Relaxed structures: amorphous Zn65Sn15Al13Ga7 oxide

A learned potential made each cell by melting and quenching, and DFT then relaxed it at 0 K.

A cell of the glass, with its volume free (Al5Ga3O55Sn7Zn29), relaxed in r2SCAN+rVV10:
99
Lattice="10.622 0 0 0 10.622 0 0 0 10.622" pbc="T T T"
Zn 2.668 4.957 0.223
Zn 6.838 9.338 0.247
Zn 2.3 9.421 0.23
O 2.137 7.37 0.269
Zn 3.51 1.807 0.483
O 8.722 9.815 0.462
O 4.412 5.621 0.692
O 5.487 2.312 0.778
O 10.362 6.798 0.944
O 9.675 3.877 1.025
Zn 9.783 8.514 1.248
O 3.322 10.612 1.545
O 10.37 1.116 1.905
O 1.732 5.208 1.934
O 1.114 9.017 1.943
O 6.124 10.073 1.952
O 2.887 2.757 2.132
Ga 1.744 7.188 2.117
Zn 10.278 5.288 2.167
Zn 9.081 2.646 2.32
Zn 6.08 1.528 2.399
Zn 4.427 9.301 2.437
Zn 4.739 5.778 2.534
O 3.609 7.532 2.936
Zn 3.326 1.193 3.135
Al 2.383 4.075 3.119
O 6.231 4.789 3.094
Zn 7.699 10.028 3.067
O 7.863 1.453 3.229
O 9.344 9.073 3.203
Sn 0.439 10.372 3.204
O 9.14 4.419 3.555
O 0.668 6.668 3.671
O 3.65 4.924 4.011
O 5.032 1.599 4.098
Al 7.589 5.101 4.092
O 1.766 0.91 4.28
O 1.292 3.927 4.546
Zn 5.172 3.702 4.577
O 8.078 6.768 4.593
Sn 9.943 7.728 4.716
O 6.799 9.42 4.677
O 3.996 9.509 4.718
Ga 3.932 7.629 4.808
O 0.729 9.198 4.838
Zn 8.081 2.099 5.03
Zn 1.684 5.738 5.208
Zn 9.986 4.217 5.3
O 7.193 3.903 5.352
Sn 5.526 0.131 5.527
O 5.428 6.819 5.531
Zn 1.315 2.275 5.6
Zn 2.362 10.146 5.629
O 9.937 2.289 5.724
O 10.363 5.993 6.104
Sn 7.058 7.897 6.058
O 2.822 6.94 6.203
O 6.985 1.268 6.414
O 9.082 8.454 6.433
O 4.601 3.746 6.562
O 4.095 0.705 6.791
Zn 4.424 5.679 6.886
O 6.067 9.329 7.146
Zn 6.754 3.384 7.17
O 1.537 9.858 7.285
O 1.923 2.382 7.439
Zn 9.642 2.048 7.611
Ga 9.533 6.574 7.688
O 7.629 6.719 7.7
Zn 10.312 9.463 7.697
Zn 2.177 8.016 7.818
O 8.524 3.591 7.906
Zn 7.43 10.596 7.876
Sn 3.961 2.417 7.969
O 9.242 0.28 8.387
O 0.265 7.733 8.517
Zn 1.807 0.615 8.579
O 5.03 5.914 8.639
Zn 4.672 9.98 8.561
O 5.836 2.708 8.77
Zn 1.378 3.628 8.925
O 3.431 8.672 9.127
O 1.691 5.448 9.227
Al 6.649 6.385 9.181
O 3.578 0.888 9.334
O 9.74 5.663 9.279
O 10.513 2.492 9.419
O 6.311 0.054 9.499
O 3.321 3.397 9.727
Sn 8.854 3.949 9.861
Al 0.576 6.623 9.962
O 0.851 10.442 10.032
Al 6.44 1.682 10.077
O 7.132 4.947 10.094
Zn 4.219 7.166 10.068
O 6.225 7.718 10.215
Zn 5.317 4.198 10.343
Sn 9.806 0.783 10.477
O 8.12 2.003 10.491

A cell of the glass, with its volume free (Al7Ga3O56Sn6Zn29), relaxed in r2SCAN+rVV10:
101
Lattice="10.6867 0 0 0 10.6867 0 0 0 10.6867" pbc="T T T"
Zn 2.618 3.063 0.162
O 7.214 8.681 0.184
O 9.635 9.546 0.151
O 6.664 0.588 0.61
O 9.159 1.523 0.809
Zn 1.057 5.75 0.789
Sn 5.77 4.402 0.883
O 7.449 5.69 0.922
O 1.455 7.746 0.878
Zn 8.819 7.816 0.957
O 4.222 3.209 1.338
O 10.398 4.037 1.266
Zn 1.893 10.617 1.409
Al 7.656 1.583 1.695
O 3.896 0.077 1.798
O 1.9 1.924 1.817
Zn 9.729 10.608 1.814
Zn 3.986 8.641 1.878
Zn 6.764 9.671 1.909
O 7.146 3.214 2.046
Zn 8.741 4.604 2.015
O 1.933 4.743 2.284
Ga 3.721 1.787 2.44
Zn 6.664 6.812 2.52
Ga 0.853 3.231 2.741
O 5.442 5.294 2.732
O 0.58 9.933 2.706
O 7.975 0.233 2.84
O 8.466 7.62 2.84
Zn 1.072 7.969 2.791
O 5.712 8.435 2.872
Zn 3.612 4.659 3.187
O 2.941 8.071 3.332
O 10.141 2.164 3.459
Zn 6.664 4.112 3.848
O 0.306 6.546 3.939
O 4.116 2.694 3.989
O 8.602 4.859 3.984
Zn 0.293 0.514 4.216
O 1.481 3.321 4.632
Sn 9.116 6.789 4.558
Zn 7.733 0.358 4.828
Zn 6.022 8.46 4.849
O 2.177 0.516 4.884
O 7.257 2.336 4.858
Zn 9.161 3.085 4.85
Al 3.151 7.432 4.894
Zn 1.201 5.162 4.986
O 3.165 5.625 4.974
O 7.354 7.138 5.425
O 5.685 4.47 5.524
O 6.166 10.206 5.532
O 9.547 10.639 5.501
Sn 2.908 2.233 5.565
O 4.657 7.427 5.822
O 1.877 8.052 5.934
Al 6.065 2.827 6.04
Al 4.581 5.669 6.113
Zn 2.132 9.906 6.278
O 9.786 7.393 6.432
O 4.68 1.905 6.632
O 9.581 3.03 6.742
Zn 10.17 1.269 6.863
O 0.938 5.19 6.968
Zn 9.784 9.402 7.137
Zn 5.201 10.524 7.101
Zn 7.785 7.473 7.285
O 2.08 2.368 7.374
Sn 0.95 7.075 7.419
O 0.707 10.683 7.471
O 6.882 3.127 7.554
O 4.349 5.16 7.785
O 3.353 10.141 7.822
O 8.097 9.205 8.034
Al 8.492 2.838 8.128
Zn 1.144 3.826 8.281
Zn 6.175 4.774 8.453
O 2.626 7.114 8.634
O 0.199 8.392 8.605
O 8.804 1.203 8.702
Sn 2.01 0.819 8.785
Zn 5.289 2.092 8.827
O 7.122 6.415 8.76
O 5.955 0.21 8.859
Al 3.465 5.699 9.237
Zn 3.121 8.814 9.334
O 9.136 3.912 9.372
Sn 7.823 10.35 9.637
O 0.886 2.324 9.697
O 3.6 1.567 9.802
Zn 8.628 5.738 9.846
O 6.139 3.458 9.899
O 2.148 4.71 9.872
Zn 5.922 7.444 10.155
O 1.669 10.024 10.223
Al 0.367 8.518 10.347
O 4.74 5.881 10.469
Zn 4.813 0.102 10.621
Ga 10.034 2.8 10.583
O 10.066 6.75 10.596
O 4.485 8.789 10.669

A cell of the glass, with its volume free (Al5Ga3O54Sn7Zn28), relaxed in r2SCAN+rVV10:
97
Lattice="10.5062 0 0 0 10.5062 0 0 0 10.5062" pbc="T T T"
O 5.523 6.497 0.163
Zn 1.478 7.082 0.347
Ga 8.385 8.024 0.334
O 4.19 1.656 0.462
Zn 9.561 5.389 0.642
O 1.336 10.379 0.605
Zn 7.958 2.603 0.732
O 6.269 3.702 0.665
Sn 1.81 4.211 1.12
O 3.765 4.337 1.085
Zn 4.918 10.349 1.069
Al 4.829 2.987 1.421
Zn 6.758 5.377 1.446
O 8.252 6.556 1.606
Al 4.736 7.144 1.649
O 2.999 7.231 1.569
O 8.846 9.276 1.593
O 0.588 5.72 1.759
O 6.584 0.761 1.952
Zn 0.268 9.516 1.986
Zn 2.116 1.017 2.123
O 5.759 8.563 2.072
O 8.531 2.927 2.514
O 3.601 10.42 2.522
O 1.554 2.89 2.613
O 5.437 5.901 2.836
Sn 7.294 9.61 2.912
O 5.153 2.877 3.153
Zn 9.428 7.04 3.191
O 0.597 0.415 3.316
Zn 10.064 1.997 3.319
Zn 2.241 6.964 3.318
O 0.595 8.128 3.426
Sn 6.978 2.082 3.489
O 8.23 0.581 4.048
Al 4.068 9.66 3.967
O 7.829 8.074 4.051
Zn 5.897 7.253 4.209
O 3.99 7.876 4.241
Zn 5.269 4.549 4.266
Zn 1.617 3.531 4.464
O 1.946 5.457 4.518
O 5.752 10.027 4.478
O 9.499 5.867 4.742
Zn 1.096 9.634 4.765
O 10.23 2.931 5.044
O 7.038 3.331 5.043
Zn 8.761 4.186 5.34
O 3.005 10.055 5.333
O 6.589 6.269 5.71
Zn 8.874 0.264 5.789
Sn 0.612 6.199 5.855
Zn 8.053 7.553 5.921
O 2.299 2.46 5.988
O 4.768 4.427 6.101
Zn 3.456 8.179 6.164
O 1.614 7.864 6.296
Ga 5.878 10.012 6.338
O 0.148 10.362 6.32
Zn 0.497 1.816 6.487
Zn 5.89 2.728 6.64
Zn 3.187 0.872 6.746
O 7.614 9.45 6.806
O 5.131 1.047 6.928
Zn 3.124 3.925 6.951
O 9.681 7.362 7.004
O 7.996 1.483 7.118
Al 5.892 5.49 7.15
O 4.972 8.653 7.231
O 1.524 5.101 7.279
O 9.182 4.689 7.385
Zn 0.416 8.832 7.747
O 6.57 3.983 8.006
O 4.478 6.177 8.213
O 6.99 6.604 8.231
O 10.36 2.328 8.262
Ga 8.807 6.292 8.267
Sn 8.386 3.076 8.38
Zn 2.526 6.387 8.427
O 2.523 0.728 8.624
Sn 8.062 10.446 8.589
O 3.798 3.404 8.706
Zn 0.728 3.975 8.78
Sn 5.532 7.823 9.054
O 1.72 8.018 9.125
O 9.881 9.925 9.051
Zn 0.544 0.942 9.597
Al 3.15 2.072 9.604
O 7.735 1.561 9.681
Zn 4.892 4.67 9.738
O 7.194 8.944 9.697
O 9.516 6.951 9.835
Zn 2.627 9.59 9.823
O 1.625 5.308 9.897
O 9.064 3.912 10.118
O 4.448 9.12 10.111
O 1.59 2.643 10.324

A cell of the glass, with its volume free (Al6Ga4O56Sn6Zn29), relaxed in r2SCAN+rVV10:
101
Lattice="10.6511 0 0 0 10.6511 0 0 0 10.6511" pbc="T T T"
Zn 1.489 2.416 0.122
Ga 9.378 2.523 0.145
O 10.525 1.095 0.173
O 2.572 0.655 0.286
O 5.104 1.657 0.253
O 5.07 4.342 0.399
Zn 9.218 10.137 0.408
Zn 3.11 4.921 0.526
O 8.208 5.722 0.627
O 0.161 6.494 0.642
Zn 4.695 7.797 0.796
Al 4.216 0.34 1.02
Zn 1.18 10.236 1.136
O 7.504 10.602 1.172
O 2.909 7.015 1.277
O 1.813 3.935 1.613
Zn 9.531 7.488 1.76
O 10.328 9.28 1.784
O 9.023 2.983 1.97
Zn 5.547 3.379 2.124
Ga 8.448 4.758 2.207
Zn 7.841 1.28 2.467
O 5.045 10.5 2.517
O 2.485 9.615 2.613
O 5.146 7.626 2.685
O 4.019 2.332 2.793
Zn 0.799 5.261 2.813
Zn 6.56 9.284 2.787
O 1.176 1.379 2.991
O 6.795 4.718 3.002
Ga 2.321 2.884 3.079
O 9.617 5.894 3.08
O 8.219 8.354 3.085
Sn 3.179 7.86 3.249
O 6.534 2.201 3.505
Zn 10.203 2.239 3.602
Zn 9.679 9.629 3.612
Zn 5.565 6.005 3.82
O 2.052 6.37 3.831
Al 1.877 0.01 3.897
O 8.968 0.723 3.938
Sn 4.974 1.043 4.192
O 1.518 3.92 4.344
Zn 8.497 7.011 4.428
Zn 7.535 3.474 4.645
O 0.694 9.681 4.727
O 9.443 3.445 4.849
O 4.257 4.935 4.789
O 3.087 0.744 4.912
O 6.291 10.324 4.99
O 6.594 6.964 5.099
O 3.763 8.438 5.09
Al 2.501 5.151 5.204
Zn 7.945 0.631 5.651
Zn 5.642 8.604 5.701
O 5.184 2.088 5.927
O 8.999 6.542 6.175
O 0.573 1.545 6.334
O 6.913 4.302 6.257
Al 10 2.86 6.441
O 9.091 9.852 6.411
Ga 0.166 10.398 6.366
Zn 2.513 1.827 6.52
Sn 4.907 4.011 6.543
O 1.932 6.27 6.491
Zn 2.516 8.124 6.544
O 2.897 3.778 6.7
Zn 0.033 5.98 6.764
O 8.502 2.027 6.963
Sn 7.159 6.252 6.968
O 0.061 4.118 7.439
O 6.693 8.179 7.414
O 5.176 5.771 7.482
Zn 5.292 1.092 7.589
O 1.274 9.498 7.586
Zn 8.033 9.555 7.947
O 3.394 0.874 8.033
Zn 7.53 3.2 8.142
O 3.767 8.529 8.091
Zn 1.812 4.361 8.32
O 5.464 3.047 8.379
O 10.601 6.739 8.603
O 6.45 10.618 8.577
O 7.86 5.251 8.696
Zn 3.999 6.637 8.658
Zn 10.62 8.64 8.788
Zn 5.649 8.822 8.962
Sn 2.828 9.996 9.137
O 8.96 9.063 9.537
O 2.445 5.961 9.562
O 2.865 3.321 9.712
Sn 9.633 5.556 9.804
Al 4.583 2.998 9.903
O 5.542 7.088 9.942
O 7.763 2.551 9.998
O 10.513 3.827 10.173
O 1.514 8.831 10.176
Zn 6.805 0.87 10.251
Zn 6.525 5.479 10.252
Al 1.657 7.133 10.648
O 4.42 9.583 10.552

A cell of the glass, with its volume free (Al6Ga2O55Sn7Zn29), relaxed in r2SCAN+rVV10:
99
Lattice="10.8348 0 0 0 10.8348 0 0 0 10.8348" pbc="T T T"
Sn 6.731 3.345 0.198
Zn 3.913 5.359 0.157
Zn 8.512 8.336 0.422
O 7.328 5.195 0.535
O 8.458 2.4 0.647
O 0.921 2.909 0.554
Zn 5.125 0.712 0.703
O 10.081 5.013 0.668
Sn 5.149 8.433 0.654
O 0.859 0.349 0.846
Zn 9.84 0.045 1.198
O 8.263 9.999 1.242
Sn 1.105 4.892 1.513
O 3.072 4.624 1.646
Al 8.67 5.489 1.63
O 5.653 2.485 1.657
Zn 3.691 2.83 1.689
Zn 1.927 9.873 1.662
O 3.505 8.95 1.876
O 9.094 7.143 2.008
Al 0.893 1.941 2.1
O 5.864 7.936 2.53
O 5.557 10.639 2.493
O 10.222 1.248 2.725
O 2.541 1.582 2.667
Zn 8.802 2.556 2.703
O 1.134 6.419 2.869
Zn 7.271 9.485 2.907
O 0.656 3.554 2.995
O 8.509 4.407 2.96
O 0.802 9.371 3.236
Zn 6.112 1.447 3.345
Sn 10.465 7.799 3.301
Sn 4.448 9.284 3.674
O 7.89 1.346 4.009
O 4.47 4.997 4.012
Zn 2.746 6.001 4.03
Zn 5.567 6.584 3.953
O 8.909 9.096 3.95
Zn 9.479 0.13 4.237
Al 3.114 1.444 4.33
O 4.694 2.179 4.444
O 3.762 7.613 4.636
O 3.167 10.55 4.581
Zn 8.277 4.757 4.798
O 6.132 9.275 4.816
Zn 0.675 3.503 4.913
O 10.066 6.969 5.045
Al 5.091 3.759 5.083
Zn 1.267 10.07 5.102
O 7.05 6.274 5.169
Zn 8.191 7.861 5.308
O 2.094 2.328 5.431
O 6.824 3.582 5.501
O 10.689 0.453 5.636
O 1.674 5.258 5.714
Zn 7.467 1.761 5.87
O 9.932 4.37 5.889
Al 0.044 5.895 6.149
Zn 3.323 8.087 6.548
Al 6.275 9.434 6.587
O 4.639 4.365 6.707
O 1.654 9.1 6.693
O 6.751 0.255 6.846
Zn 6.396 5.343 6.806
O 7.63 8.378 7.057
Zn 2.195 1.826 7.231
Ga 2.93 4.962 7.168
Zn 10.036 0.683 7.42
O 4.786 9.023 7.369
O 8.635 1.991 7.549
Zn 8.956 3.885 7.614
O 10.647 6.638 7.707
O 2.975 6.631 7.806
O 3.939 1.106 7.914
Zn 9.202 8.197 8.084
O 2.603 3.554 8.341
O 7.522 5.049 8.275
Ga 1.068 9.816 8.279
O 1.026 0.925 8.444
Zn 7.193 1.028 8.459
O 10.068 9.833 8.483
Zn 4.063 10.133 8.744
O 10.329 3.994 8.967
Sn 4.29 2.657 9.068
Zn 2.599 7.46 9.478
O 2.317 9.354 9.537
Sn 10.619 5.853 9.553
Zn 7.219 6.313 9.625
O 6.177 1.886 9.734
O 9.221 7.217 9.84
O 5.117 4.217 10.036
Zn 1.673 1.377 10.202
O 5.08 10.08 10.397
O 1.491 6.053 10.547
O 4.16 7.088 10.508
Zn 9.975 3.088 10.595
O 6.796 7.867 10.551
O 3.511 1.824 10.749

A cell of the glass, with its volume free (Al5Ga3O54Sn7Zn28), relaxed in r2SCAN+rVV10:
97
Lattice="10.6058 0 0 0 10.6058 0 0 0 10.6058" pbc="T T T"
Sn 9.042 6.534 0.235
Zn 2.579 2.038 0.302
O 4.327 2.998 0.254
Sn 0.978 9.296 0.286
Al 1.489 6.383 0.378
O 4.888 8.638 0.466
O 2.487 0.086 0.721
Zn 9.107 0.553 0.657
Zn 0.278 3.836 1.074
Zn 8.128 3.028 1.162
O 4.984 0.772 1.4
O 8.965 4.857 1.357
O 9.905 2.222 1.51
O 2.007 7.89 1.456
Zn 6.154 5.357 1.621
O 4.021 5.486 1.636
Zn 6.045 9.754 1.826
O 2.027 2.949 1.95
O 1.215 5.468 1.9
O 10.601 10.078 1.863
O 7.884 10.19 1.891
Zn 5.073 2.508 2.107
Zn 4.012 7.606 2.112
O 6.656 3.635 2.237
O 9.37 7.313 2.168
O 6.112 7.12 2.291
Zn 3.321 0.118 2.504
Zn 0.55 2.013 3.028
Sn 2.79 4.657 3.032
Sn 9.203 9.179 2.975
Zn 1.02 7.095 3.13
O 4.488 9.308 3.066
Zn 9.111 5.531 3.196
O 4.384 3.418 3.715
O 2.018 0.829 3.909
O 2.839 6.552 3.998
Ga 6.694 7.24 4.006
Zn 6.396 3.894 4.217
O 0.176 8.511 4.249
O 7.777 8.716 4.283
O 7.494 5.569 4.359
O 10.557 5.747 4.435
O 10.203 2.869 4.503
O 1.942 3.93 4.651
Zn 3.041 2.346 4.797
O 9.618 0.09 4.897
Zn 4.599 9.367 4.942
Zn 8.713 1.889 5.01
Sn 1.025 10.142 5.145
O 6.931 2.346 5.191
O 5.525 7.667 5.322
Al 0.341 4.228 5.418
O 2.668 9.009 5.421
Al 2.653 7.221 5.657
Zn 10.236 7.15 5.779
Zn 8.296 9.543 5.95
O 4.982 10.59 6.324
Zn 8.04 5.735 6.363
Zn 5.607 1.879 6.487
O 3.592 2.204 6.609
O 9.542 4.622 6.568
O 1.236 7.016 6.716
O 8.669 7.676 6.71
Al 5.414 6.966 6.919
O 1.308 0.295 6.991
O 6.28 5.463 6.956
O 3.71 6.895 7.016
O 1.246 3.92 7.118
Zn 3.288 0.325 7.381
O 7.876 10.305 7.695
Al 2.719 3.207 7.768
Zn 5.941 9.946 7.871
O 6.344 2.411 8.224
O 6.044 8.039 8.169
Zn 2.306 7.401 8.297
O 9.81 2.34 8.417
O 3.968 4.229 8.4
Zn 6.128 4.283 8.397
Sn 10.299 4.322 8.404
Zn 8.177 8.355 8.414
Ga 0.539 1.05 8.531
Zn 8.056 1.52 8.553
O 4.603 0.263 9.008
O 2.069 2.037 9.009
O 8.801 5.409 9.163
O 2.3 9.107 9.264
O 10.386 10.513 9.771
O 2.885 6.459 9.921
O 0.849 4.744 10.04
Zn 5.649 1.648 10.082
Zn 5.996 7.461 10.054
O 5.917 5.471 10.16
O 7.886 8.003 10.248
Ga 3.768 9.783 10.223
Sn 3.989 4.871 10.256
O 0.183 7.421 10.292
O 7.601 1.661 10.482
